Relaxed structures: Pm-3m ScRh3(100) on Fm-3m Au(111)

7 cells of ScRh3(100) on 15 of Au(111), with [012] along [01-1]; the film is strained by +3.8% and −0.1% in the plane and −2.0% along its normal. The learned potential PET-MAD placed the film on the substrate, for up to three pairs of terminations. DFT then relaxed up to 6 Å on each side of the interface, with the rest of the substrate held and the rest of the film rigid, and the same atoms of each slab alone.

The interface (75 Au, 63 Rh and 21 Sc atoms), relaxed in r2SCAN+rVV10:
159
Lattice="-4.361 -7.5535 0 10.1757 -7.5535 0 0 0 34.56" pbc="T T F"
Au 5.816 -13.431 6.612
Au 1.455 -10.913 6.612
Au 4.363 -10.913 6.612
Au 7.27 -10.913 6.612
Au -2.906 -8.396 6.612
Au 0.002 -8.396 6.612
Au 2.909 -8.396 6.612
Au 5.816 -8.396 6.612
Au 8.724 -8.396 6.612
Au -1.452 -5.878 6.612
Au 1.455 -5.878 6.612
Au 4.362 -5.878 6.612
Au 7.27 -5.878 6.612
Au 0.001 -3.36 6.612
Au 2.909 -3.36 6.612
Au 4.361 -12.593 9.04
Au 0 -10.075 9.04
Au 2.908 -10.075 9.04
Au 5.815 -10.075 9.04
Au -1.454 -7.558 9.04
Au 1.454 -7.558 9.04
Au 4.361 -7.558 9.04
Au 7.269 -7.558 9.04
Au -2.907 -5.04 9.04
Au 0 -5.04 9.04
Au 2.908 -5.04 9.04
Au 5.815 -5.04 9.04
Au -1.454 -2.522 9.04
Au 1.454 -2.522 9.04
Au 0 -0.004 9.04
Au 2.907 -11.75 11.411
Au 5.815 -11.75 11.411
Au -1.454 -9.232 11.411
Au 1.454 -9.232 11.411
Au 4.361 -9.232 11.411
Au 7.268 -9.232 11.411
Au -2.907 -6.714 11.411
Au 0 -6.714 11.411
Au 2.907 -6.714 11.411
Au 5.815 -6.714 11.411
Au 8.722 -6.714 11.411
Au -1.454 -4.196 11.411
Au 1.454 -4.196 11.411
Au 4.361 -4.196 11.411
Au 0 -1.679 11.411
Au 5.793 -13.373 13.689
Au -2.797 -8.36 13.721
Au 5.733 -8.444 13.732
Au 8.659 -8.437 13.67
Au -1.39 -5.764 13.724
Au 4.255 -10.945 13.838
Au 7.196 -10.888 13.778
Au 0.048 -8.365 13.789
Au 2.859 -8.43 13.767
Au 4.357 -5.886 13.826
Au 7.241 -5.905 13.81
Au 1.498 -5.789 13.764
Au 0.08 -3.297 13.8
Au 1.408 -10.951 13.903
Au 2.951 -3.333 13.892
Au 10.1 -7.57 15.835
Au 7.137 -7.877 16.098
Au 4.322 -7.741 16.133
Au 1.582 -7.295 16.14
Au -1.247 -7.177 16.099
Au -2.872 -5.023 16.082
Au -1.497 -2.601 16.101
Au 4.418 -12.887 16.314
Au 5.518 -10.344 16.349
Au 2.633 -10.108 16.347
Au 0.455 -4.678 16.335
Au 1.467 -2.1 16.336
Au -0.131 -9.761 16.355
Au 6.048 -5.258 16.353
Au 3.299 -4.926 16.369
Rh 6.276 -12.317 18.511
Rh 0.774 -11.3 18.481
Sc 7.043 -9.612 18.53
Rh 4.14 -9.131 18.514
Rh -1.502 -8.175 18.533
Rh 7.456 -6.864 18.53
Rh 1.79 -5.912 18.524
Sc -1.113 -5.408 18.496
Rh -0.344 -2.705 18.503
Sc 3.51 -11.731 18.609
Sc 1.338 -8.631 18.582
Sc -4.28 -7.507 18.551
Sc 4.606 -6.421 18.58
Sc 2.409 -3.304 18.608
Rh -2.117 -3.741 20.337
Rh 4.736 -13.429 20.408
Rh 5.273 -10.718 20.399
Rh 2.43 -10.197 20.431
Rh -0.343 -9.689 20.433
Rh 8.616 -8.585 20.364
Rh 5.815 -8.045 20.366
Rh 2.969 -7.521 20.394
Rh 0.12 -6.99 20.359
Rh -2.663 -6.445 20.362
Rh 6.278 -5.352 20.428
Rh 3.502 -4.844 20.429
Rh 0.654 -4.317 20.39
Rh 1.207 -1.605 20.408
Rh 6.394 -12.368 22.304
Sc 3.603 -11.826 22.305
Rh 0.787 -11.297 22.324
Sc 6.935 -9.673 22.288
Rh 4.124 -9.132 22.312
Sc 1.303 -8.58 22.307
Rh -1.507 -8.061 22.315
Sc -4.297 -7.517 22.3
Rh 7.448 -6.977 22.314
Sc 4.634 -6.456 22.308
Rh 1.812 -5.905 22.31
Sc -0.994 -5.364 22.289
Sc 2.332 -3.215 22.304
Rh -0.454 -2.67 22.305
Rh 4.733 -13.453 24.198
Rh 5.254 -10.756 24.198
Rh 2.449 -10.216 24.198
Rh -0.353 -9.677 24.198
Rh 8.576 -8.598 24.198
Rh 5.772 -8.058 24.198
Rh 2.969 -7.519 24.198
Rh 0.165 -6.979 24.198
Rh -2.638 -6.44 24.198
Rh 6.292 -5.361 24.198
Rh 3.487 -4.82 24.198
Rh 0.685 -4.282 24.198
Rh -2.12 -3.741 24.198
Rh 1.203 -1.583 24.198
Rh 6.395 -12.375 26.114
Sc 3.594 -11.831 26.089
Rh 0.788 -11.296 26.114
Sc 6.916 -9.672 26.089
Rh 4.111 -9.137 26.114
Sc 1.309 -8.593 26.089
Rh -1.496 -8.058 26.114
Sc -4.298 -7.514 26.089
Rh 7.434 -6.979 26.114
Sc 4.632 -6.435 26.089
Rh 1.827 -5.9 26.114
Sc -0.975 -5.356 26.089
Sc 2.348 -3.198 26.089
Rh -0.458 -2.663 26.114
Rh 4.732 -13.454 27.89
Rh 5.26 -10.76 27.89
Rh 2.447 -10.217 27.89
Rh -0.347 -9.681 27.89
Rh 8.583 -8.602 27.89
Rh 5.77 -8.059 27.89
Rh 2.975 -7.523 27.89
Rh 0.163 -6.98 27.89
Rh -2.632 -6.444 27.89
Rh 6.298 -5.365 27.89
Rh 3.486 -4.822 27.89
Rh 0.691 -4.286 27.89
Rh -2.121 -3.743 27.89
Rh 1.201 -1.585 27.89

The strained slab of Pm-3m ScRh3(100) alone (63 Rh and 21 Sc atoms), relaxed in r2SCAN+rVV10:
84
Lattice="-4.361 -7.5535 0 10.1757 -7.5535 0 0 0 22.4" pbc="T T F"
Sc 3.591 -11.841 6.481
Sc 6.914 -9.683 6.481
Sc 1.306 -8.603 6.481
Sc -4.301 -7.524 6.481
Sc 4.629 -6.445 6.481
Sc -0.979 -5.366 6.481
Sc 2.345 -3.208 6.481
Rh 6.394 -12.381 6.603
Rh 0.787 -11.302 6.603
Rh 4.11 -9.144 6.604
Rh -1.498 -8.064 6.604
Rh 7.433 -6.985 6.603
Rh 1.825 -5.906 6.603
Rh -0.459 -2.669 6.604
Rh 4.733 -13.46 8.376
Rh 5.252 -10.762 8.381
Rh 2.448 -10.222 8.375
Rh -0.355 -9.683 8.381
Rh 8.575 -8.604 8.381
Rh 5.771 -8.064 8.375
Rh 2.967 -7.525 8.38
Rh 0.164 -6.985 8.375
Rh -2.64 -6.446 8.381
Rh 6.29 -5.367 8.381
Rh 3.487 -4.827 8.376
Rh 0.683 -4.287 8.381
Rh -2.121 -3.748 8.376
Rh 1.202 -1.59 8.376
Rh 6.394 -12.381 10.319
Sc 3.59 -11.84 10.288
Rh 0.787 -11.302 10.319
Sc 6.913 -9.682 10.288
Rh 4.109 -9.144 10.319
Sc 1.306 -8.603 10.288
Rh -1.498 -8.064 10.319
Sc -4.301 -7.524 10.288
Rh 7.432 -6.985 10.319
Sc 4.629 -6.446 10.288
Rh 1.825 -5.906 10.319
Sc -0.978 -5.366 10.288
Sc 2.344 -3.208 10.288
Rh -0.459 -2.669 10.319
Rh 4.732 -13.459 12.189
Rh 5.252 -10.762 12.188
Rh 2.447 -10.222 12.189
Rh -0.355 -9.683 12.188
Rh 8.575 -8.604 12.188
Rh 5.77 -8.063 12.189
Rh 2.967 -7.525 12.188
Rh 0.163 -6.984 12.189
Rh -2.639 -6.446 12.188
Rh 6.29 -5.367 12.188
Rh 3.486 -4.826 12.189
Rh 0.683 -4.287 12.188
Rh -2.121 -3.747 12.189
Rh 1.201 -1.589 12.189
Rh 6.393 -12.38 14.105
Sc 3.592 -11.836 14.08
Rh 0.786 -11.301 14.105
Sc 6.915 -9.678 14.08
Rh 4.109 -9.143 14.105
Sc 1.308 -8.599 14.08
Rh -1.498 -8.064 14.105
Sc -4.3 -7.52 14.08
Rh 7.432 -6.985 14.105
Sc 4.63 -6.441 14.08
Rh 1.825 -5.906 14.105
Sc -0.977 -5.362 14.08
Sc 2.346 -3.204 14.08
Rh -0.46 -2.669 14.105
Rh 4.73 -13.46 15.881
Rh 5.258 -10.766 15.881
Rh 2.446 -10.223 15.881
Rh -0.349 -9.687 15.881
Rh 8.581 -8.608 15.881
Rh 5.768 -8.065 15.881
Rh 2.974 -7.529 15.881
Rh 0.161 -6.986 15.881
Rh -2.633 -6.45 15.881
Rh 6.296 -5.371 15.881
Rh 3.484 -4.828 15.881
Rh 0.689 -4.292 15.881
Rh -2.123 -3.749 15.881
Rh 1.2 -1.59 15.881

The interface (75 Au, 63 Rh and 21 Sc atoms), relaxed in r2SCAN+rVV10:
159
Lattice="-4.361 -7.5535 0 10.1757 -7.5535 0 0 0 34.56" pbc="T T F"
Au 5.816 -13.431 6.641
Au 1.455 -10.913 6.641
Au 4.363 -10.913 6.641
Au 7.27 -10.913 6.641
Au -2.906 -8.396 6.641
Au 0.002 -8.396 6.641
Au 2.909 -8.396 6.641
Au 5.816 -8.396 6.641
Au 8.724 -8.396 6.641
Au -1.452 -5.878 6.641
Au 1.455 -5.878 6.641
Au 4.362 -5.878 6.641
Au 7.27 -5.878 6.641
Au 0.001 -3.36 6.641
Au 2.909 -3.36 6.641
Au 4.361 -12.593 9.069
Au 0 -10.075 9.069
Au 2.908 -10.075 9.069
Au 5.815 -10.075 9.069
Au -1.454 -7.558 9.069
Au 1.454 -7.558 9.069
Au 4.361 -7.558 9.069
Au 7.269 -7.558 9.069
Au -2.907 -5.04 9.069
Au 0 -5.04 9.069
Au 2.908 -5.04 9.069
Au 5.815 -5.04 9.069
Au -1.454 -2.522 9.069
Au 1.454 -2.522 9.069
Au 0 -0.004 9.069
Au 2.907 -11.75 11.44
Au 5.815 -11.75 11.44
Au -1.454 -9.232 11.44
Au 1.454 -9.232 11.44
Au 4.361 -9.232 11.44
Au 7.268 -9.232 11.44
Au -2.907 -6.714 11.44
Au 0 -6.714 11.44
Au 2.907 -6.714 11.44
Au 5.815 -6.714 11.44
Au 8.722 -6.714 11.44
Au -1.454 -4.196 11.44
Au 1.454 -4.196 11.44
Au 4.361 -4.196 11.44
Au 0 -1.679 11.44
Au -2.962 -8.449 13.74
Au 0.044 -8.375 13.731
Au 1.488 -5.809 13.727
Au 4.452 -5.776 13.745
Au 5.811 -13.46 13.84
Au 1.541 -10.869 13.834
Au 8.671 -8.459 13.77
Au 2.986 -8.357 13.76
Au 5.833 -8.409 13.805
Au -1.487 -5.913 13.801
Au 7.314 -5.83 13.833
Au -0.096 -3.386 13.81
Au 2.9 -3.307 13.785
Au 7.208 -10.97 13.894
Au 4.386 -10.913 13.922
Au -1.519 -7.835 16.043
Au 1.525 -7.41 16.001
Au 0.046 -10.032 16.095
Au 7.318 -7.491 16.102
Au 4.517 -7.246 16.087
Au 0.038 -5.19 16.108
Au 3.087 -4.919 16.102
Au -0.071 -0.207 16.095
Au 1.259 -2.715 16.196
Au 4.679 -12.6 16.321
Au 8.48 -10.252 16.304
Au 2.896 -9.726 16.273
Au 5.66 -9.913 16.374
Au -2.722 -5.367 16.371
Au 6.212 -4.776 16.364
Rh 4.725 -5.647 18.441
Rh 1.856 -5.058 18.441
Rh 2.633 -2.288 18.425
Rh -0.251 -1.756 18.442
Rh 6.045 -14.165 18.5
Rh 6.541 -11.493 18.471
Rh 3.768 -11.039 18.462
Rh 1.037 -10.479 18.508
Rh 7.12 -8.834 18.473
Rh 4.232 -8.366 18.487
Rh 7.6 -6.145 18.479
Rh -0.863 -4.446 18.49
Rh 1.463 -7.784 18.577
Rh -1.277 -7.13 18.56
Sc 3.623 -3.987 20.235
Sc 4.899 -12.605 20.33
Rh 2.092 -12.103 20.301
Sc 8.234 -10.403 20.315
Rh 5.418 -9.91 20.311
Rh -0.168 -8.838 20.326
Sc -2.958 -8.273 20.29
Rh 8.758 -7.737 20.299
Sc 5.918 -7.223 20.288
Rh 3.116 -6.676 20.288
Rh -2.475 -5.55 20.319
Rh 0.857 -3.395 20.272
Sc 2.63 -9.395 20.355
Sc 0.343 -6.099 20.362
Rh 6.052 -14.213 22.205
Rh 6.566 -11.514 22.204
Rh 3.76 -10.993 22.212
Rh 0.943 -10.463 22.193
Rh 7.078 -8.822 22.203
Rh 4.277 -8.277 22.206
Rh 1.48 -7.749 22.223
Rh -1.328 -7.203 22.205
Rh 7.601 -6.14 22.201
Rh 4.79 -5.586 22.187
Rh 2.009 -5.036 22.199
Rh -0.807 -4.488 22.207
Rh 2.516 -2.355 22.193
Rh -0.275 -1.798 22.2
Sc 4.902 -12.597 24.091
Rh 2.1 -12.061 24.11
Sc 8.224 -10.439 24.091
Rh 5.423 -9.903 24.11
Sc 2.617 -9.36 24.091
Rh -0.184 -8.824 24.11
Sc -2.99 -8.281 24.091
Rh 8.745 -7.745 24.11
Sc 5.94 -7.202 24.091
Rh 3.138 -6.666 24.11
Sc 0.333 -6.123 24.091
Rh -2.469 -5.586 24.11
Sc 3.656 -3.965 24.091
Rh 0.854 -3.428 24.11
Rh 6.046 -14.218 26.002
Rh 6.567 -11.521 26.003
Rh 3.762 -10.981 26.002
Rh 0.961 -10.442 26.003
Rh 7.084 -8.823 26.002
Rh 4.283 -8.284 26.003
Rh 1.477 -7.744 26.002
Rh -1.324 -7.205 26.003
Rh 7.606 -6.126 26.003
Rh 4.8 -5.585 26.002
Rh 1.999 -5.047 26.003
Rh -0.807 -4.506 26.002
Rh 2.516 -2.348 26.002
Rh -0.286 -1.809 26.003
Rh 2.105 -12.062 27.823
Rh 5.427 -9.904 27.823
Rh -0.18 -8.825 27.823
Rh 8.75 -7.746 27.823
Rh 3.143 -6.666 27.823
Rh -2.464 -5.587 27.823
Rh 0.859 -3.429 27.823
Sc 4.908 -12.599 27.863
Sc 8.231 -10.441 27.863
Sc 2.624 -9.361 27.863
Sc -2.983 -8.282 27.863
Sc 5.946 -7.203 27.863
Sc 0.339 -6.124 27.863
Sc 3.662 -3.966 27.863

The strained slab of Pm-3m ScRh3(100) alone (63 Rh and 21 Sc atoms), relaxed in r2SCAN+rVV10:
84
Lattice="-4.361 -7.5535 0 10.1757 -7.5535 0 0 0 22.4" pbc="T T F"
Rh 6.053 -14.224 6.511
Rh 6.577 -11.527 6.526
Rh 3.769 -10.987 6.511
Rh 0.97 -10.447 6.526
Rh 7.092 -8.829 6.511
Rh 4.293 -8.289 6.526
Rh 1.485 -7.75 6.511
Rh -1.314 -7.21 6.526
Rh 7.615 -6.131 6.526
Rh 4.807 -5.592 6.511
Rh 2.008 -5.052 6.526
Rh -0.8 -4.513 6.511
Rh 2.523 -2.354 6.511
Rh -0.276 -1.815 6.526
Sc 4.913 -12.604 8.321
Rh 2.11 -12.066 8.343
Sc 8.236 -10.446 8.321
Rh 5.433 -9.907 8.343
Sc 2.629 -9.367 8.321
Rh -0.174 -8.828 8.343
Sc -2.978 -8.288 8.321
Rh 8.755 -7.749 8.343
Sc 5.952 -7.209 8.321
Rh 3.148 -6.67 8.343
Sc 0.345 -6.13 8.321
Rh -2.459 -5.591 8.343
Sc 3.667 -3.971 8.321
Rh 0.864 -3.433 8.343
Rh 6.055 -14.223 10.226
Rh 6.574 -11.526 10.227
Rh 3.77 -10.986 10.226
Rh 0.967 -10.447 10.227
Rh 7.093 -8.828 10.226
Rh 4.29 -8.289 10.227
Rh 1.486 -7.749 10.226
Rh -1.317 -7.21 10.227
Rh 7.613 -6.131 10.227
Rh 4.809 -5.591 10.226
Rh 2.006 -5.052 10.227
Rh -0.798 -4.512 10.226
Rh 2.524 -2.353 10.226
Rh -0.279 -1.814 10.227
Sc 4.911 -12.603 12.108
Rh 2.11 -12.066 12.127
Sc 8.234 -10.445 12.108
Rh 5.432 -9.908 12.127
Sc 2.627 -9.366 12.108
Rh -0.175 -8.829 12.127
Sc -2.98 -8.287 12.108
Rh 8.755 -7.75 12.127
Sc 5.949 -7.207 12.108
Rh 3.148 -6.671 12.127
Sc 0.342 -6.128 12.108
Rh -2.459 -5.592 12.127
Sc 3.665 -3.97 12.108
Rh 0.863 -3.434 12.127
Rh 6.056 -14.223 14.019
Rh 6.577 -11.527 14.02
Rh 3.771 -10.986 14.019
Rh 0.97 -10.447 14.02
Rh 7.094 -8.828 14.019
Rh 4.293 -8.289 14.02
Rh 1.487 -7.749 14.019
Rh -1.314 -7.21 14.02
Rh 7.615 -6.131 14.02
Rh 4.809 -5.591 14.019
Rh 2.008 -5.052 14.02
Rh -0.798 -4.512 14.019
Rh 2.525 -2.354 14.019
Rh -0.276 -1.815 14.02
Rh 2.114 -12.067 15.84
Rh 5.437 -9.909 15.84
Rh -0.17 -8.83 15.84
Rh 8.759 -7.751 15.84
Rh 3.152 -6.672 15.84
Rh -2.455 -5.593 15.84
Rh 0.868 -3.435 15.84
Sc 4.918 -12.604 15.88
Sc 8.24 -10.446 15.88
Sc 2.633 -9.367 15.88
Sc -2.974 -8.288 15.88
Sc 5.956 -7.209 15.88
Sc 0.349 -6.13 15.88
Sc 3.671 -3.972 15.88
